Relaxed structures: Pm-3m FeCo(110) on P-421m BaS3(100)

5 cells of FeCo(110) on 2 of BaS3(100), with [1-10] along [001]; the film is strained by +4.1% and −2.8% in the plane and −0.7% along its normal. The learned potential PET-MAD placed the film on the substrate, for up to three pairs of terminations. DFT then relaxed up to 6 Å on each side of the interface, with the rest of the substrate held and the rest of the film rigid, and the same atoms of each slab alone.

The interface (12 Ba, 30 Co, 30 Fe and 36 S atoms), relaxed in r2SCAN+rVV10:
108
Lattice="4.1638 0 0 0 13.7377 0 0 0 46.08" pbc="T T F"
S 2.135 1.434 7.131
S 2.135 8.303 7.131
S 3.255 0.137 8.267
S 3.255 7.006 8.267
Ba 4.144 3.363 8.601
Ba 4.144 10.231 8.601
S 2.137 5.71 9.517
S 2.137 12.579 9.517
S 1.987 2.168 10.673
S 1.987 9.036 10.673
Ba 4.136 6.821 11.832
Ba 4.136 13.69 11.832
S 0.856 3.409 11.9
S 0.856 10.277 11.9
S 1.986 4.665 13.092
S 1.986 11.534 13.092
S 2.177 1.231 14.065
S 2.177 8.1 14.065
S 3.3 0 15.296
Ba 0 3.434 15.296
S 3.3 6.869 15.296
Ba 0 10.303 15.296
S 2.177 5.638 16.527
S 2.177 12.507 16.527
S 1.986 2.204 17.5
S 1.986 9.072 17.5
Ba 0 0 18.73
S 0.864 3.434 18.73
Ba 0 6.869 18.73
S 0.864 10.303 18.73
S 1.986 4.665 19.961
S 1.986 11.534 19.961
S 2.177 1.231 20.934
S 2.177 8.1 20.934
S 3.303 6.815 22.076
S 3.299 0.011 22.168
Ba 0.007 3.365 22.257
Ba 4.162 10.326 22.262
S 2.226 5.602 23.381
S 2.217 12.592 23.505
S 2.068 9.369 24.396
S 2.025 2.51 24.497
Ba 0.028 7.303 25.138
Ba 4.123 0.556 25.419
S 0.72 3.635 27.414
S 2.121 6.601 27.416
S 0.632 9.542 27.409
S 1.965 12.534 27.392
Fe 1.296 5.258 29.019
Fe 1.321 8.069 29.01
Fe 1.351 10.9 29.021
Fe 1.325 2.475 29.138
Co 3.37 3.904 29.133
Co 3.382 9.478 29.136
Co 3.453 12.265 29.121
Fe 1.34 13.693 29.146
Co 3.447 6.683 29.184
Co 3.416 1.215 29.262
Fe 3.398 2.59 31.119
Co 1.312 3.954 31.109
Fe 3.407 5.312 31.078
Co 1.334 6.697 31.067
Fe 3.41 8.087 31.069
Co 1.317 9.467 31.058
Fe 3.41 10.847 31.062
Co 1.34 12.21 31.104
Fe 3.421 13.576 31.117
Co 1.328 1.213 31.182
Co 3.409 1.213 33.133
Fe 1.324 2.599 33.12
Co 3.405 3.966 33.119
Fe 1.325 5.345 33.09
Co 3.409 6.711 33.097
Fe 1.326 8.083 33.075
Co 3.408 9.458 33.096
Fe 1.328 10.82 33.086
Co 3.412 12.196 33.113
Fe 1.33 13.566 33.119
Co 1.327 1.214 35.105
Fe 3.409 2.588 35.105
Co 1.327 3.962 35.105
Fe 3.409 5.335 35.105
Co 1.327 6.709 35.105
Fe 3.409 8.083 35.105
Co 1.327 9.457 35.105
Fe 3.409 10.831 35.105
Co 1.327 12.204 35.105
Fe 3.409 13.578 35.105
Co 3.409 1.214 37.091
Fe 1.327 2.588 37.091
Co 3.409 3.962 37.091
Fe 1.327 5.335 37.091
Co 3.409 6.709 37.091
Fe 1.327 8.083 37.091
Co 3.409 9.457 37.091
Fe 1.327 10.831 37.091
Co 3.409 12.204 37.091
Fe 1.327 13.578 37.091
Co 1.327 1.214 39.077
Fe 3.409 2.588 39.077
Co 1.327 3.962 39.077
Fe 3.409 5.335 39.077
Co 1.327 6.709 39.077
Fe 3.409 8.083 39.077
Co 1.327 9.457 39.077
Fe 3.409 10.831 39.077
Co 1.327 12.204 39.077
Fe 3.409 13.578 39.077

The strained slab of Pm-3m FeCo(110) alone (30 Co and 30 Fe atoms), relaxed in r2SCAN+rVV10:
60
Lattice="4.1638 0 0 0 13.7377 0 0 0 23.04" pbc="T T F"
Fe 1.338 2.623 6.498
Fe 1.338 5.37 6.498
Fe 1.338 8.117 6.498
Fe 1.338 10.865 6.498
Fe 1.338 13.613 6.498
Co 3.421 1.249 6.578
Co 3.421 3.996 6.578
Co 3.421 6.744 6.578
Co 3.421 9.491 6.578
Co 3.421 12.239 6.578
Co 1.341 1.249 8.508
Fe 3.423 2.623 8.483
Co 1.341 3.996 8.508
Fe 3.423 5.37 8.483
Co 1.341 6.744 8.508
Fe 3.423 8.117 8.483
Co 1.341 9.491 8.508
Fe 3.423 10.865 8.483
Co 1.341 12.239 8.508
Fe 3.423 13.613 8.483
Co 3.419 1.249 10.516
Fe 1.337 2.623 10.508
Co 3.419 3.996 10.516
Fe 1.337 5.37 10.508
Co 3.419 6.744 10.516
Fe 1.337 8.117 10.508
Co 3.419 9.491 10.516
Fe 1.337 10.865 10.508
Co 3.419 12.239 10.516
Fe 1.337 13.613 10.508
Co 1.339 1.249 12.513
Fe 3.421 2.623 12.513
Co 1.339 3.996 12.513
Fe 3.421 5.37 12.513
Co 1.339 6.744 12.513
Fe 3.421 8.117 12.513
Co 1.339 9.491 12.513
Fe 3.421 10.865 12.513
Co 1.339 12.239 12.513
Fe 3.421 13.613 12.513
Co 3.421 1.249 14.498
Fe 1.339 2.623 14.498
Co 3.421 3.996 14.498
Fe 1.339 5.37 14.498
Co 3.421 6.744 14.498
Fe 1.339 8.117 14.498
Co 3.421 9.491 14.498
Fe 1.339 10.865 14.498
Co 3.421 12.239 14.498
Fe 1.339 13.613 14.498
Co 1.339 1.249 16.484
Fe 3.421 2.623 16.484
Co 1.339 3.996 16.484
Fe 3.421 5.37 16.484
Co 1.339 6.744 16.484
Fe 3.421 8.117 16.484
Co 1.339 9.491 16.484
Fe 3.421 10.865 16.484
Co 1.339 12.239 16.484
Fe 3.421 13.613 16.484
